Relaxed structures from a DFT study of F on C's site at the C core of the basal 30° Shockley partial in SiC (P63mc)

They can include metastable forms and reference structures, such as a clean host or a free molecule. Learned potentials proposed many of the starting structures, and made any amorphous part.

The defect in the dipole's cell (C447FSi448, net moment 1 μB), relaxed in r2SCAN:
896
Lattice="19.1785 -20.1684 -0.681 18.2296 20.1684 0.7312 0 0 12.3107" pbc="T T T"
Si 20.822 -2.2 0.127
C 15.383 -0.334 0.061
Si 11.779 0.266 0.111
C 17.265 -17.957 0.193
Si 20.828 -17.331 0.199
C 20.9 -5.353 0.238
Si 19.109 -4.729 0.224
C 19.056 -2.835 0.15
C 24.434 -2.8 0.182
Si 15.489 -2.222 0.18
Si 26.21 -2.137 0.195
C 15.549 -15.434 0.285
C 20.882 -15.44 0.251
Si 19.11 -14.808 0.261
C 19.139 -12.912 0.29
C 24.498 -12.923 0.316
Si 15.584 -12.288 0.323
Si 20.924 -12.289 0.292
C 15.593 -10.403 0.321
C 20.932 -10.397 0.302
Si 17.37 -9.772 0.3
Si 22.715 -9.762 0.323
C 17.363 -7.879 0.28
C 22.708 -7.861 0.316
Si 15.584 -7.261 0.295
Si 20.921 -7.244 0.282
C 15.564 -5.375 0.264
Si 13.785 -4.753 0.306
Si 24.476 -4.697 0.276
C 13.736 -2.86 0.257
C 13.805 -12.903 0.362
C 10.258 -10.388 0.425
C 26.288 -10.403 0.385
Si 12.038 -9.772 0.373
C 12.035 -7.889 0.352
Si 10.258 -7.276 0.413
Si 26.286 -7.212 0.392
C 10.257 -5.399 0.421
C 26.282 -5.3 0.358
C 10.219 -0.476 0.4
Si 28.071 -9.77 0.452
C 28.068 -7.857 0.477
Si 8.483 -4.774 0.512
Si 29.896 -4.7 0.544
Si 10.228 -2.25 0.451
C 31.673 -5.352 0.597
C 8.483 -2.908 0.573
C 29.94 -2.802 0.604
C 3.22 -2.843 0.67
Si 4.998 -2.213 0.661
Si 31.753 -2.192 0.691
Si 8.662 0.257 0.75
C 5.058 -0.323 0.766
C 31.878 -0.297 0.838
Si 3.314 0.316 0.785
Si 35.417 0.321 0.84
Si 30.141 0.344 0.91
C 3.416 2.206 0.879
C 8.816 2.141 1.017
C 30.2 2.243 1.025
Si 7.034 2.801 0.952
Si 33.736 2.845 0.962
C 7.079 4.696 1.004
Si 5.296 5.343 0.969
Si 7.11 7.86 1.043
Si 28.479 2.972 1.141
Si 10.694 5.294 1.129
Si 32.016 5.375 1.069
C 10.69 7.21 1.127
C 28.49 4.829 1.162
Si 26.71 5.422 1.239
C 26.708 7.3 1.23
Si 12.471 7.85 1.206
Si 28.488 7.907 1.171
C 12.465 9.751 1.216
Si 24.927 10.404 1.226
C 24.931 12.287 1.221
Si 12.473 12.921 1.249
C 24.999 2.253 1.313
C 12.498 4.681 1.26
C 23.183 4.754 1.32
Si 16.077 5.347 1.325
Si 21.405 5.374 1.34
C 16.053 7.244 1.282
C 21.385 7.266 1.308
Si 17.828 7.875 1.303
Si 23.155 7.899 1.283
C 17.818 9.764 1.292
C 23.151 9.779 1.265
Si 14.249 10.388 1.262
Si 19.597 10.399 1.293
C 14.254 12.289 1.283
C 19.604 12.293 1.301
Si 17.827 12.915 1.31
Si 23.159 12.913 1.27
C 17.852 14.804 1.342
C 23.176 14.796 1.303
Si 16.081 15.438 1.341
Si 21.41 15.434 1.34
Si 25.075 0.353 1.434
C 14.35 2.186 1.42
C 19.709 2.216 1.423
Si 12.526 2.78 1.355
Si 17.921 2.836 1.421
Si 23.225 2.866 1.369
C 17.867 4.725 1.354
C 16.131 17.333 1.402
Si 17.92 17.964 1.421
C 23.345 -0.297 1.522
Si 19.809 0.32 1.526
C 17.997 19.859 1.5
C 18.059 -0.322 1.56
Si 14.48 0.291 1.599
C 19.924 -17.958 1.724
Si 18.161 -17.328 1.741
C 16.397 -2.848 1.718
C 21.734 -2.823 1.689
Si 18.153 -2.211 1.675
Si 23.504 -2.181 1.685
C 12.742 -0.359 1.687
C 18.211 -15.438 1.794
Si 16.444 -14.805 1.824
Si 21.787 -14.812 1.8
C 21.815 -12.913 1.829
Si 18.251 -12.29 1.834
C 18.26 -10.402 1.838
Si 20.04 -9.768 1.837
C 14.701 -7.886 1.843
C 20.033 -7.872 1.822
Si 18.251 -7.254 1.813
C 18.229 -5.366 1.774
C 23.584 -5.334 1.817
Si 16.446 -4.741 1.785
Si 21.786 -4.718 1.771
C 27.208 -2.722 1.815
Si 12.842 -2.235 1.806
C 16.469 -12.912 1.853
Si 12.924 -12.275 1.912
Si 23.604 -12.292 1.852
C 12.929 -10.398 1.903
C 23.609 -10.395 1.869
Si 14.705 -9.774 1.864
Si 25.394 -9.76 1.914
C 25.389 -7.848 1.92
Si 12.922 -7.273 1.88
Si 23.599 -7.231 1.86
C 12.91 -5.394 1.861
Si 27.192 -4.655 1.903
Si 9.365 -9.772 1.972
C 9.364 -7.895 1.957
Si 7.59 -7.274 2.023
Si 28.966 -7.225 2.034
Si 11.134 -4.773 1.955
C 11.104 -2.893 1.978
C 7.597 -5.402 2.05
C 28.976 -5.319 2.051
Si 5.837 -4.746 2.111
Si 7.643 -2.242 2.144
Si 29.052 -2.16 2.144
Si 32.581 -4.723 2.161
C 5.864 -2.856 2.178
C 32.631 -2.826 2.229
Si 2.345 -2.206 2.222
Si 34.43 -2.202 2.269
C 7.732 -0.353 2.271
C 2.41 -0.312 2.303
Si 0.66 0.32 2.322
Si 5.981 0.296 2.313
Si 27.636 0.551 2.346
C 34.517 -0.306 2.368
Si 32.76 0.329 2.403
Si 4.331 2.827 2.437
C 29.273 -0.293 2.455
C 6.104 2.185 2.457
C 32.842 2.219 2.496
C 4.386 4.719 2.492
Si 9.771 2.727 2.624
Si 31.09 2.861 2.566
C 9.789 4.647 2.634
C 31.123 4.751 2.614
Si 7.997 5.311 2.564
C 8.007 7.223 2.588
C 27.62 2.37 2.704
Si 29.369 5.419 2.693
C 29.376 7.297 2.701
Si 9.792 7.848 2.655
C 9.787 9.754 2.681
Si 11.57 10.39 2.746
Si 25.852 2.919 2.823
C 25.827 4.793 2.796
Si 13.396 5.327 2.798
Si 24.055 5.399 2.843
C 13.376 7.229 2.761
C 18.722 7.255 2.848
C 24.043 7.284 2.82
Si 15.154 7.864 2.81
Si 20.494 7.885 2.845
Si 25.818 7.906 2.776
C 15.145 9.757 2.807
C 20.487 9.771 2.83
C 25.816 9.781 2.757
Si 16.926 10.393 2.829
Si 22.263 10.405 2.809
C 11.57 12.298 2.773
C 16.932 12.29 2.844
C 22.269 12.293 2.812
Si 15.153 12.914 2.832
Si 20.496 12.916 2.841
C 11.604 2.129 2.888
C 22.359 2.231 2.927
Si 15.246 2.823 2.943
Si 20.58 2.848 2.948
C 15.194 4.712 2.865
C 20.529 4.737 2.89
Si 18.747 5.361 2.886
C 15.178 14.806 2.864
C 20.517 14.802 2.873
Si 18.749 15.436 2.891
C 18.793 17.33 2.949
C 26.055 -0.247 2.988
Si 22.45 0.336 3.041
C 17.047 2.206 2.971
C 15.436 -0.337 3.125
C 20.704 -0.311 3.084
Si 17.168 0.311 3.084
C 19.056 -2.835 3.229
Si 15.507 -2.224 3.249
Si 20.82 -2.199 3.206
Si 11.784 0.237 3.24
C 17.264 -17.956 3.27
Si 20.827 -17.331 3.276
C 20.882 -15.44 3.329
Si 19.109 -14.808 3.338
C 15.574 -5.381 3.34
C 20.9 -5.354 3.317
Si 19.11 -4.73 3.301
C 13.765 -2.877 3.323
C 24.45 -2.787 3.259
Si 26.238 -2.118 3.279
C 15.55 -15.434 3.362
C 13.805 -12.904 3.44
C 19.139 -12.913 3.368
C 24.498 -12.922 3.393
Si 15.585 -12.29 3.4
Si 20.924 -12.289 3.369
C 15.594 -10.406 3.397
C 20.932 -10.398 3.379
Si 12.038 -9.777 3.449
Si 17.371 -9.774 3.377
Si 22.714 -9.763 3.401
C 12.036 -7.897 3.429
C 17.367 -7.882 3.357
C 22.707 -7.862 3.394
Si 15.589 -7.266 3.371
Si 20.921 -7.245 3.36
C 26.284 -5.3 3.434
Si 13.796 -4.765 3.375
Si 24.481 -4.69 3.353
C 10.257 -10.389 3.502
C 26.288 -10.403 3.463
Si 28.071 -9.769 3.529
Si 10.254 -7.293 3.484
Si 26.287 -7.212 3.469
C 10.249 -5.429 3.492
C 28.068 -7.857 3.555
Si 8.48 -4.79 3.586
Si 29.894 -4.701 3.626
Si 10.238 -2.325 3.585
C 31.673 -5.352 3.676
C 8.477 -2.918 3.654
C 3.213 -2.844 3.746
C 29.936 -2.804 3.694
Si 4.989 -2.216 3.732
Si 31.748 -2.188 3.776
C 5.052 -0.324 3.823
C 31.858 -0.294 3.934
Si 3.31 0.315 3.851
Si 8.577 0.257 3.861
Si 35.418 0.321 3.918
Si 30.101 0.352 4.005
C 3.415 2.206 3.955
Si 7.027 2.802 4.027
Si 33.736 2.846 4.039
Si 5.295 5.344 4.046
C 10.216 -0.512 4.144
C 8.807 2.136 4.097
C 30.203 2.241 4.109
C 7.079 4.696 4.08
Si 32.016 5.374 4.146
Si 7.11 7.86 4.12
Si 28.474 2.929 4.228
C 28.485 4.804 4.243
Si 10.699 5.295 4.199
C 10.691 7.21 4.203
Si 28.487 7.907 4.248
C 12.504 4.683 4.327
Si 26.712 5.416 4.317
C 26.709 7.296 4.308
Si 12.473 7.85 4.284
C 12.466 9.751 4.294
C 23.15 9.778 4.343
Si 14.249 10.388 4.339
Si 24.926 10.401 4.304
C 24.929 12.282 4.3
Si 12.473 12.921 4.327
Si 23.159 12.911 4.347
C 24.999 2.263 4.388
Si 12.539 2.788 4.409
Si 23.226 2.867 4.444
C 17.867 4.725 4.434
C 23.182 4.755 4.397
Si 16.078 5.348 4.402
Si 21.405 5.374 4.417
C 16.053 7.244 4.361
C 21.384 7.266 4.386
Si 17.828 7.875 4.381
Si 23.154 7.898 4.36
C 17.819 9.765 4.37
Si 19.597 10.399 4.37
C 14.254 12.289 4.361
C 19.604 12.292 4.379
Si 17.828 12.915 4.388
C 17.853 14.804 4.42
C 23.173 14.793 4.379
Si 16.081 15.437 4.418
Si 21.408 15.433 4.417
Si 25.115 0.37 4.495
C 14.363 2.187 4.486
C 19.711 2.216 4.503
Si 17.923 2.836 4.5
C 16.131 17.332 4.48
Si 17.92 17.964 4.499
C 18.063 -0.322 4.646
C 23.365 -0.288 4.583
Si 14.547 0.293 4.638
Si 19.81 0.32 4.609
C 17.996 19.859 4.58
C 12.855 -0.374 4.711
C 19.924 -17.959 4.801
Si 18.161 -17.329 4.819
Si 21.788 -4.717 4.848
C 16.401 -2.849 4.799
C 21.737 -2.82 4.765
Si 18.157 -2.21 4.756
Si 23.508 -2.174 4.758
C 18.211 -15.439 4.872
Si 16.443 -14.806 4.902
Si 21.786 -14.811 4.878
C 16.469 -12.912 4.932
C 21.815 -12.913 4.907
Si 18.251 -12.29 4.912
Si 23.605 -12.294 4.931
C 18.26 -10.402 4.916
C 23.61 -10.396 4.948
Si 14.71 -9.78 4.942
Si 20.04 -9.769 4.915
C 14.71 -7.897 4.92
C 20.033 -7.872 4.9
Si 18.252 -7.255 4.891
Si 23.6 -7.231 4.936
C 12.935 -5.427 4.935
C 18.231 -5.366 4.853
C 23.585 -5.335 4.892
Si 16.449 -4.742 4.862
C 27.199 -2.732 4.896
Si 12.884 -2.267 4.858
Si 12.924 -12.276 4.989
C 12.93 -10.398 4.981
Si 25.394 -9.761 4.992
C 9.364 -7.898 5.037
C 25.39 -7.848 4.998
Si 12.935 -7.293 4.954
Si 11.161 -4.846 5.007
Si 27.19 -4.659 4.981
C 11.177 -3.016 5.011
Si 9.365 -9.774 5.051
Si 7.589 -7.278 5.101
Si 28.966 -7.227 5.112
C 7.592 -5.405 5.128
C 28.974 -5.323 5.13
Si 5.829 -4.753 5.187
Si 32.583 -4.725 5.238
Si 7.603 -2.25 5.206
Si 29.023 -2.148 5.223
C 5.844 -2.868 5.252
C 32.636 -2.829 5.305
Si 2.348 -2.207 5.301
Si 34.432 -2.202 5.345
C 7.611 -0.36 5.327
C 2.421 -0.312 5.383
C 34.524 -0.307 5.444
Si 0.664 0.319 5.401
Si 5.92 0.303 5.387
C 29.161 -0.263 5.516
Si 32.771 0.33 5.472
C 6.094 2.188 5.529
Si 4.326 2.832 5.515
C 32.845 2.221 5.574
Si 31.094 2.864 5.64
C 4.384 4.722 5.57
Si 8.001 5.311 5.639
Si 9.795 2.737 5.686
C 9.797 4.649 5.706
C 31.125 4.752 5.691
C 8.008 7.222 5.664
Si 9.793 7.847 5.732
C 27.591 2.374 5.777
Si 29.37 5.421 5.762
C 13.374 7.224 5.839
C 29.376 7.298 5.776
C 9.788 9.753 5.759
C 25.815 9.779 5.836
Si 11.57 10.39 5.824
C 10.253 -0.522 5.908
C 11.642 2.148 5.943
Si 25.838 2.93 5.898
C 15.192 4.711 5.944
C 25.822 4.799 5.876
Si 13.394 5.321 5.876
Si 24.051 5.402 5.921
C 18.722 7.255 5.927
C 24.041 7.285 5.897
Si 15.154 7.863 5.888
Si 20.494 7.885 5.923
Si 25.817 7.905 5.853
C 15.144 9.756 5.884
C 20.487 9.771 5.908
Si 16.925 10.393 5.907
Si 22.263 10.404 5.887
C 11.57 12.298 5.851
C 16.932 12.289 5.921
C 22.269 12.293 5.891
Si 15.153 12.913 5.909
Si 20.496 12.916 5.919
C 15.179 14.805 5.942
C 25.949 -0.284 6.045
C 22.363 2.231 6.005
Si 15.244 2.822 6.018
Si 20.582 2.848 6.027
C 20.53 4.736 5.969
Si 18.747 5.361 5.965
C 20.518 14.802 5.952
Si 18.749 15.437 5.969
C 18.794 17.331 6.029
Si 11.885 0.263 6.148
Si 22.462 0.336 6.112
Si 27.59 0.555 6.14
C 17.043 2.205 6.05
C 15.425 -0.337 6.211
C 20.713 -0.311 6.163
Si 17.166 0.31 6.17
C 17.264 -17.957 6.349
C 19.059 -2.834 6.309
C 24.434 -2.8 6.338
Si 15.511 -2.226 6.33
Si 20.823 -2.199 6.285
Si 20.826 -17.332 6.353
C 15.549 -15.434 6.441
C 20.882 -15.441 6.407
Si 19.11 -14.808 6.416
C 19.139 -12.913 6.446
Si 20.924 -12.289 6.447
C 17.367 -7.882 6.436
Si 15.589 -7.266 6.448
Si 20.922 -7.245 6.437
C 15.574 -5.381 6.418
C 20.901 -5.354 6.395
Si 13.797 -4.768 6.45
Si 19.111 -4.73 6.38
Si 24.476 -4.696 6.432
C 13.764 -2.876 6.404
Si 26.21 -2.137 6.351
C 13.804 -12.903 6.519
C 24.501 -12.926 6.471
Si 15.584 -12.29 6.479
C 15.594 -10.406 6.478
C 20.932 -10.397 6.457
C 26.288 -10.405 6.541
Si 12.038 -9.778 6.528
Si 17.372 -9.774 6.456
Si 22.715 -9.763 6.479
C 12.037 -7.897 6.507
C 22.708 -7.861 6.472
Si 26.286 -7.212 6.547
C 26.282 -5.3 6.513
Si 10.257 -2.329 6.468
C 10.257 -10.39 6.582
Si 28.071 -9.771 6.607
C 28.068 -7.857 6.633
Si 10.254 -7.296 6.565
C 10.252 -5.427 6.564
Si 8.483 -4.787 6.65
Si 29.896 -4.7 6.699
C 8.494 -2.908 6.697
C 31.673 -5.352 6.753
C 3.218 -2.844 6.828
C 29.94 -2.802 6.759
Si 4.994 -2.216 6.814
Si 31.753 -2.192 6.846
Si 8.668 0.247 6.76
C 5.061 -0.325 6.919
Si 3.314 0.314 6.941
C 31.878 -0.297 6.993
Si 35.416 0.321 6.997
C 3.413 2.204 7.032
Si 30.141 0.344 7.066
Si 7.038 2.793 7.091
Si 33.736 2.845 7.118
Si 5.3 5.338 7.124
C 8.846 2.112 7.153
C 30.201 2.243 7.18
C 7.09 4.687 7.154
Si 32.015 5.374 7.224
Si 7.112 7.858 7.198
Si 28.479 2.972 7.296
C 28.49 4.829 7.317
Si 10.696 5.292 7.279
C 10.69 7.206 7.282
Si 28.487 7.905 7.327
C 12.498 4.676 7.412
Si 26.71 5.422 7.395
C 16.053 7.243 7.438
C 26.708 7.299 7.386
Si 12.472 7.849 7.362
Si 23.154 7.898 7.439
C 12.465 9.75 7.372
C 17.818 9.764 7.448
C 23.15 9.778 7.422
Si 14.248 10.387 7.417
Si 19.597 10.399 7.448
Si 24.927 10.401 7.383
C 14.253 12.288 7.438
C 24.93 12.284 7.381
Si 12.473 12.921 7.404
Si 23.158 12.911 7.427
C 24.999 2.253 7.469
Si 12.535 2.783 7.484
Si 23.225 2.866 7.525
C 17.866 4.725 7.512
C 23.183 4.754 7.476
Si 16.077 5.347 7.481
Si 21.405 5.374 7.496
C 21.385 7.266 7.464
Si 17.828 7.875 7.459
C 19.604 12.292 7.457
Si 17.827 12.914 7.465
C 17.852 14.804 7.498
C 23.175 14.793 7.46
Si 16.08 15.437 7.496
Si 21.409 15.433 7.496
Si 25.076 0.353 7.591
C 14.352 2.185 7.565
C 19.708 2.216 7.581
Si 17.92 2.836 7.578
C 16.13 17.333 7.559
Si 17.919 17.964 7.578
C 18.06 -0.322 7.726
C 23.346 -0.297 7.679
Si 14.509 0.295 7.711
Si 19.81 0.32 7.687
C 17.995 19.859 7.658
C 21.734 -2.823 7.847
Si 18.156 -2.211 7.835
Si 23.504 -2.181 7.842
C 12.746 -0.37 7.764
C 19.925 -17.958 7.879
Si 18.162 -17.328 7.897
C 18.212 -15.439 7.95
C 18.23 -5.365 7.931
Si 16.447 -4.741 7.941
Si 21.786 -4.718 7.928
C 16.398 -2.847 7.879
Si 12.869 -2.26 7.928
Si 16.444 -14.805 7.98
Si 21.788 -14.812 7.956
C 16.469 -12.912 8.01
C 21.816 -12.913 7.984
Si 18.251 -12.29 7.99
Si 23.605 -12.294 8.008
C 18.26 -10.402 7.994
C 23.61 -10.396 8.024
Si 14.706 -9.775 8.02
Si 20.04 -9.768 7.993
C 14.702 -7.886 7.997
C 20.033 -7.872 7.978
Si 12.924 -7.277 8.032
Si 18.251 -7.254 7.969
Si 23.6 -7.231 8.015
C 12.914 -5.393 8.011
C 23.584 -5.335 7.973
C 27.208 -2.722 7.97
Si 12.924 -12.275 8.068
C 12.929 -10.396 8.06
Si 9.366 -9.771 8.13
Si 25.394 -9.761 8.07
C 9.365 -7.892 8.118
C 25.389 -7.849 8.075
Si 11.14 -4.798 8.067
Si 27.192 -4.655 8.058
C 11.111 -2.887 8.054
Si 7.591 -7.272 8.18
Si 28.966 -7.226 8.19
C 7.601 -5.391 8.204
C 28.976 -5.319 8.206
Si 5.836 -4.746 8.264
Si 32.581 -4.724 8.316
C 5.878 -2.853 8.327
Si 7.657 -2.25 8.265
Si 29.052 -2.16 8.299
C 32.631 -2.826 8.384
Si 2.347 -2.207 8.379
Si 34.43 -2.202 8.424
C 7.813 -0.368 8.356
C 2.415 -0.313 8.46
C 34.517 -0.306 8.524
Si 0.662 0.32 8.478
Si 6.009 0.31 8.455
Si 27.636 0.551 8.502
C 29.273 -0.293 8.61
Si 32.759 0.329 8.559
C 6.106 2.198 8.587
Si 4.331 2.831 8.582
C 4.387 4.72 8.647
C 32.842 2.219 8.652
Si 31.09 2.861 8.721
Si 7.998 5.301 8.721
C 8.008 7.217 8.743
Si 9.781 2.718 8.771
C 9.795 4.633 8.785
C 31.123 4.751 8.769
Si 29.369 5.419 8.849
Si 9.792 7.845 8.811
C 9.787 9.752 8.836
C 27.62 2.37 8.859
C 13.374 7.225 8.916
C 29.376 7.297 8.858
Si 25.818 7.906 8.932
C 25.817 9.781 8.914
Si 11.569 10.389 8.902
C 11.57 12.298 8.928
C 11.616 2.101 9.035
Si 25.852 2.919 8.979
C 15.19 4.709 9.021
C 20.528 4.737 9.047
C 25.828 4.793 8.952
Si 13.393 5.323 8.955
Si 18.746 5.361 9.043
Si 24.055 5.399 8.999
C 18.722 7.255 9.004
C 24.044 7.284 8.975
Si 15.153 7.863 8.966
Si 20.494 7.885 9.001
C 15.144 9.756 8.962
C 20.487 9.771 8.985
Si 16.925 10.393 8.985
Si 22.262 10.405 8.965
C 16.932 12.29 8.999
C 22.269 12.293 8.969
Si 15.152 12.914 8.987
Si 20.495 12.916 8.997
C 15.178 14.806 9.019
C 20.517 14.802 9.03
Si 18.749 15.436 9.047
C 26.056 -0.247 9.144
C 17.037 2.204 9.127
C 22.358 2.231 9.083
Si 15.239 2.821 9.101
Si 20.579 2.848 9.105
C 18.794 17.33 9.106
C 20.703 -0.312 9.244
Si 17.149 0.309 9.243
Si 22.449 0.336 9.199
C 15.393 -0.334 9.283
Si 11.984 0.285 9.285
C 17.265 -17.957 9.426
Si 20.831 -17.332 9.43
C 19.054 -2.835 9.388
C 24.451 -2.787 9.414
Si 15.497 -2.223 9.406
Si 20.819 -2.199 9.364
Si 26.238 -2.118 9.434
F 10.455 -0.641 9.424
C 15.55 -15.434 9.518
C 20.883 -15.441 9.484
Si 19.11 -14.809 9.494
C 19.139 -12.913 9.524
C 24.498 -12.923 9.549
Si 20.924 -12.289 9.525
C 20.932 -10.397 9.535
Si 17.37 -9.772 9.533
C 17.364 -7.879 9.513
C 22.707 -7.862 9.55
Si 15.585 -7.262 9.527
Si 20.921 -7.245 9.515
C 15.565 -5.376 9.496
C 20.899 -5.354 9.473
Si 13.788 -4.758 9.533
Si 19.109 -4.73 9.459
Si 24.482 -4.69 9.509
C 13.743 -2.864 9.479
C 13.806 -12.903 9.596
Si 15.585 -12.288 9.556
C 15.593 -10.403 9.554
C 26.288 -10.404 9.618
Si 12.038 -9.772 9.605
Si 22.715 -9.763 9.556
C 12.035 -7.886 9.585
Si 10.257 -7.279 9.641
Si 26.287 -7.213 9.624
C 10.258 -5.392 9.643
C 26.284 -5.3 9.589
Si 10.27 -2.484 9.647
C 10.258 -10.385 9.66
Si 28.071 -9.771 9.685
C 28.068 -7.857 9.71
Si 8.479 -4.782 9.739
C 31.672 -5.353 9.831
Si 29.894 -4.701 9.781
C 8.499 -2.87 9.797
C 29.936 -2.804 9.849
C 3.224 -2.843 9.9
Si 5.003 -2.215 9.887
Si 31.747 -2.188 9.931
C 5.078 -0.324 9.967
Si 3.324 0.315 10.001
Si 8.212 0.432 10.023
C 31.858 -0.294 10.09
Si 35.419 0.321 10.074
C 3.423 2.206 10.106
Si 30.101 0.352 10.161
Si 7.02 2.782 10.18
Si 33.736 2.846 10.195
C 7.08 4.69 10.236
Si 5.297 5.342 10.202
C 8.851 2.157 10.262
C 30.203 2.241 10.264
Si 32.017 5.375 10.301
Si 7.111 7.858 10.276
Si 28.474 2.929 10.383
C 28.485 4.804 10.399
Si 10.692 5.289 10.36
C 10.689 7.206 10.358
Si 12.471 7.848 10.439
Si 28.487 7.909 10.405
C 12.465 9.749 10.449
C 24.999 2.263 10.543
C 12.496 4.677 10.482
Si 26.712 5.417 10.473
C 16.052 7.242 10.516
C 21.385 7.266 10.541
C 26.71 7.298 10.464
Si 17.828 7.875 10.536
Si 23.155 7.899 10.516
C 17.818 9.764 10.526
C 23.151 9.78 10.499
Si 14.248 10.387 10.495
Si 19.597 10.399 10.526
Si 24.928 10.404 10.46
C 14.253 12.288 10.516
C 19.604 12.292 10.535
C 24.931 12.288 10.456
Si 12.472 12.921 10.482
Si 17.827 12.914 10.543
Si 23.159 12.913 10.503
C 23.177 14.797 10.534
C 14.347 2.187 10.646
Si 12.528 2.789 10.598
Si 23.226 2.867 10.599
C 17.865 4.724 10.589
C 23.183 4.756 10.553
Si 16.076 5.346 10.559
Si 21.406 5.374 10.573
C 17.853 14.804 10.576
Si 16.081 15.437 10.574
Si 21.411 15.434 10.572
C 16.131 17.332 10.635
C 23.366 -0.288 10.739
Si 25.115 0.37 10.651
C 19.705 2.215 10.658
Si 17.917 2.835 10.657
Si 17.921 17.964 10.655
C 17.998 19.859 10.735
C 18.045 -0.322 10.802
Si 14.492 0.295 10.813
Si 19.8 0.32 10.764
C 21.737 -2.82 10.92
Si 18.148 -2.21 10.912
Si 23.509 -2.174 10.914
C 12.735 -0.356 10.871
C 19.928 -17.959 10.956
Si 18.163 -17.329 10.974
C 18.212 -15.439 11.027
Si 21.786 -14.81 11.033
Si 18.249 -7.253 11.046
C 18.225 -5.364 11.008
C 23.585 -5.335 11.047
Si 16.441 -4.739 11.02
Si 21.788 -4.717 11.004
C 16.386 -2.844 10.956
Si 12.86 -2.246 11.024
Si 16.444 -14.806 11.057
C 16.469 -12.912 11.087
C 21.815 -12.912 11.062
Si 12.924 -12.273 11.144
Si 18.251 -12.29 11.067
Si 23.604 -12.293 11.085
C 12.929 -10.394 11.137
C 18.26 -10.401 11.071
C 23.61 -10.395 11.102
Si 14.706 -9.774 11.097
Si 20.039 -9.768 11.07
Si 25.394 -9.761 11.147
C 14.702 -7.886 11.076
C 20.031 -7.871 11.056
Si 12.926 -7.275 11.113
Si 23.6 -7.231 11.091
C 12.917 -5.396 11.094
Si 27.19 -4.659 11.136
C 27.199 -2.732 11.051
Si 9.367 -9.766 11.207
C 9.368 -7.882 11.193
C 25.39 -7.848 11.153
Si 11.146 -4.796 11.182
C 11.129 -2.912 11.179
Si 7.591 -7.268 11.256
Si 28.966 -7.227 11.267
C 7.6 -5.389 11.282
C 28.974 -5.323 11.285
Si 5.833 -4.745 11.344
Si 32.583 -4.725 11.393
C 5.863 -2.86 11.405
Si 7.631 -2.236 11.394
Si 29.023 -2.148 11.378
C 32.636 -2.829 11.46
Si 2.353 -2.206 11.455
Si 34.432 -2.202 11.5
C 2.43 -0.311 11.533
Si 5.934 0.309 11.545
C 7.643 -0.37 11.552
C 34.524 -0.307 11.598
Si 0.669 0.319 11.554
Si 32.772 0.33 11.628
C 29.161 -0.263 11.671
C 6.094 2.194 11.697
C 32.846 2.221 11.729
Si 4.328 2.834 11.672
C 4.383 4.723 11.724
Si 31.095 2.864 11.795
C 31.125 4.752 11.846
Si 7.997 5.308 11.798
C 8.006 7.222 11.821
C 27.591 2.374 11.932
Si 9.798 2.734 11.876
C 9.791 4.651 11.869
Si 29.371 5.422 11.918
C 29.377 7.299 11.931
Si 9.791 7.845 11.889
C 9.787 9.753 11.914
C 25.822 4.8 12.031
Si 13.39 5.32 12.036
C 13.373 7.223 11.993
Si 15.152 7.862 12.043
Si 25.818 7.908 12.008
C 15.143 9.755 12.04
C 25.818 9.784 11.99
Si 11.569 10.389 11.979
Si 22.263 10.405 12.043
C 11.57 12.298 12.006
C 22.27 12.295 12.045
C 11.63 2.156 12.122
Si 25.838 2.93 12.053
C 15.188 4.709 12.099
C 20.53 4.736 12.123
Si 18.747 5.361 12.12
Si 24.052 5.403 12.076
C 18.722 7.255 12.081
C 24.043 7.287 12.053
Si 20.495 7.885 12.078
C 20.487 9.772 12.063
Si 16.925 10.392 12.062
C 16.932 12.289 12.077
Si 15.153 12.913 12.065
Si 20.496 12.917 12.074
C 15.179 14.805 12.097
C 20.519 14.803 12.107
Si 18.75 15.437 12.124
C 25.949 -0.284 12.2
C 17.035 2.204 12.206
C 22.362 2.231 12.159
Si 15.235 2.819 12.185
Si 20.581 2.848 12.181
C 18.797 17.331 12.183
C 20.711 -0.312 12.314
Si 17.14 0.31 12.325
Si 22.46 0.336 12.265
Si 27.59 0.555 12.296
